Relaxed structures: Fm-3m LiBr(110) on R3m BaTiO3(11-20)

1 cell of LiBr(110) on 1 of BaTiO3(11-20), with [1-10] along [1-10-1]; the film is strained by +4.2% and +3.9% in the plane and −1.9% along its normal. The learned potential PET-MAD placed the film on the substrate, for up to three pairs of terminations. DFT then relaxed up to 6 Å on each side of the interface, with the rest of the substrate held and the rest of the film rigid, and the same atoms of each slab alone.

The interface (7 Ba, 10 Br, 10 Li, 21 O and 7 Ti atoms), relaxed in r2SCAN+rVV10:
55
Lattice="4.0016 0 0 0.0153 5.6645 0 0 0 51.2" pbc="T T F"
O 1.975 4.232 6.76
Ba 3.998 5.642 7.792
O 3.96 2.667 7.936
Ti 2.004 3.031 8.015
O 1.957 1.244 9.276
O 1.97 4.158 9.427
Ti 2.058 0.079 10.734
O 3.941 5.612 10.737
Ba 4.006 2.823 10.79
O 1.961 1.338 12.155
O 1.969 4.17 12.19
O 3.941 2.771 13.586
Ti 2.047 2.886 13.586
Ba 4.014 5.661 13.586
O 1.961 1.338 15.017
O 1.969 4.17 14.982
Ti 2.039 0.054 16.413
Ba 4.007 2.829 16.413
O 3.949 5.604 16.413
O 1.961 1.338 17.809
O 1.969 4.17 17.844
O 3.941 2.771 19.24
Ti 2.047 2.886 19.24
Ba 4.014 5.661 19.24
O 1.969 4.167 20.615
O 1.961 1.344 20.703
Ba 4.008 2.817 22.036
Ti 2.057 0.068 22.094
O 3.938 5.607 22.091
O 1.971 4.139 23.396
O 1.948 1.244 23.557
O 3.937 2.709 24.827
Ti 2.044 2.987 24.79
Ba 4.004 5.663 25.045
O 1.964 4.22 26.067
Br 1.971 1.361 27.562
Li 1.973 3.927 27.832
Li 3.973 1.313 29.343
Br 3.976 4.199 29.446
Br 1.972 1.365 31.313
Li 1.984 4.203 31.355
Li 3.977 1.373 33.201
Br 3.985 4.205 33.201
Br 1.976 1.373 35.087
Li 1.984 4.205 35.087
Li 3.977 1.373 36.974
Br 3.985 4.205 36.974
Br 1.976 1.373 38.861
Li 1.984 4.205 38.861
Li 3.977 1.381 40.637
Br 3.982 4.204 40.72
Br 1.981 1.375 42.598
Li 1.998 4.216 42.824
Li 3.982 1.383 44.137
Br 3.996 4.2 44.504

The strained slab of Fm-3m LiBr(110) alone (10 Br and 10 Li atoms), relaxed in r2SCAN+rVV10:
20
Lattice="4.0016 0 0 0.0153 5.6645 0 0 0 30.24" pbc="T T F"
Br 2.001 1.37 6.644
Li 2.004 4.563 7.058
Li 0.005 1.433 8.328
Br 4.006 4.213 8.551
Br 1.989 1.401 10.436
Li 1.986 4.256 10.526
Li 3.984 1.399 12.293
Br 3.991 4.231 12.293
Br 1.983 1.399 14.18
Li 1.99 4.231 14.18
Li 3.984 1.399 16.066
Br 3.991 4.231 16.066
Br 1.983 1.399 17.953
Li 1.99 4.231 17.953
Li 3.983 1.406 19.729
Br 3.988 4.229 19.812
Br 1.988 1.401 21.69
Li 2.005 4.242 21.916
Li 3.989 1.409 23.23
Br 4.003 4.226 23.596
